Relaxed surfaces of KBiBa (F-43m)

Miller indices refer to the conventional cell with roughly a = 8.4 Å. A slab's termination, or an adsorbate's site, needn't be the most stable one. Unless it was free, the lattice is the bulk crystal's, which may come from another functional.

A (111) slab (3 Ba, 3 Bi and 3 K atoms), relaxed in r2SCAN with the first 3 atoms held:
9
Lattice="5.9201 0 0 -2.9601 5.127 0 0 0 27.8844" pbc="T T F"
Ba 2.96 1.709 12.734
Bi 0 0 13.942
K 0 3.418 15.151
Ba 0 3.418 8.02
Bi 2.96 1.709 8.946
K 0 0 10.375
Ba 0 0 17.674
Bi 0 3.418 18.755
K 2.96 1.709 20.2

A (110) slab (5 Ba, 5 Bi and 5 K atoms), relaxed in r2SCAN:
15
Lattice="5.9201 0 0 0 8.3723 0 0 0 27.6403" pbc="T T F"
K 0 0.007 7.65
Bi 2.96 2.121 8.026
Ba 0 3.914 8.189
Ba 2.96 0.053 10.846
Bi 0 6.321 10.796
K 2.96 4.279 10.938
K 0 0.028 13.82
Bi 2.96 2.14 13.82
Ba 0 4.213 13.82
K 2.96 4.279 16.703
Ba 2.96 0.053 16.795
Bi 0 6.321 16.844
Ba 0 3.914 19.451
Bi 2.96 2.121 19.614
K 0 0.007 19.99

A (331) slab (8 Ba, 8 Bi and 8 K atoms), relaxed in r2SCAN with the first 10 atoms held:
24
Lattice="5.9201 0 0 2.9601 12.9027 0 0 0 30.2056" pbc="T T F"
Bi 2.96 11.544 12.222
K 5.92 9.507 12.702
Ba 5.92 5.433 13.662
Bi 2.96 3.395 14.142
K 5.92 1.358 14.623
Ba 2.96 10.186 15.583
Bi 5.92 8.149 16.063
K 2.96 6.112 16.543
Ba 2.96 2.037 17.504
Bi 0 0 17.984
Ba 5.92 4.048 8.11
Bi 2.96 2.196 8.47
K 5.92 0.1 8.664
Ba 2.96 8.717 10.088
Bi 5.92 6.857 10.259
K 2.96 4.775 10.89
Ba 2.96 0.722 11.734
K 5.92 10.87 18.404
Ba 5.92 6.681 19.39
Bi 2.96 4.681 19.829
K 5.92 2.764 20.571
Ba 2.96 10.991 21.124
Bi 5.92 9.315 21.685
K 2.96 7.121 22.531

A (211) slab (18 Ba, 18 Bi and 18 K atoms), relaxed in r2SCAN with the first 24 atoms held:
54
Lattice="11.8403 0 0 0 14.5013 0 0 0 31.181" pbc="T T F"
K 2.96 0 13.027
K 8.88 0 13.027
Ba 2.96 7.251 13.027
Ba 8.88 7.251 13.027
Bi 2.96 10.876 13.027
Bi 8.88 10.876 13.027
Ba 0 2.417 14.736
Ba 5.92 2.417 14.736
Bi 0 6.042 14.736
Bi 5.92 6.042 14.736
K 0 9.668 14.736
K 5.92 9.668 14.736
Bi 2.96 1.208 16.445
Bi 8.88 1.208 16.445
K 2.96 4.834 16.445
K 8.88 4.834 16.445
Ba 2.96 12.084 16.445
Ba 8.88 12.084 16.445
K 0 0 18.154
K 5.92 0 18.154
Ba 0 7.251 18.154
Ba 5.92 7.251 18.154
Bi 0 10.876 18.154
Bi 5.92 10.876 18.154
K -0.001 13.834 7.715
Ba 0 7.114 8.13
Bi 11.839 10.521 8.158
K 3.089 9.474 9.37
K 8.748 9.472 9.366
Ba 2.997 2.57 9.807
Ba 8.842 2.569 9.806
Bi 2.823 5.946 9.758
Bi 9.016 5.946 9.755
Bi 0 1.121 11.095
K 5.921 5.148 11.082
Bi 5.92 1.253 11.318
Ba 0.001 11.926 11.296
K 11.838 4.769 11.458
Ba 5.919 12.274 11.689
K 8.88 9.737 19.702
Bi 2.96 5.991 19.808
Ba 8.882 2.45 19.866
K 2.96 9.492 19.88
Ba 2.96 2.262 19.978
Bi 8.881 6.161 20.127
Bi 6.019 1.244 21.49
Bi 11.743 1.244 21.492
Ba 6.173 12.366 21.457
Ba 11.59 12.366 21.456
K 0.183 4.752 21.71
K 5.738 4.753 21.707
Ba 8.882 7.863 23.109
Bi 8.882 11.11 23.109
K 8.881 0.346 23.58
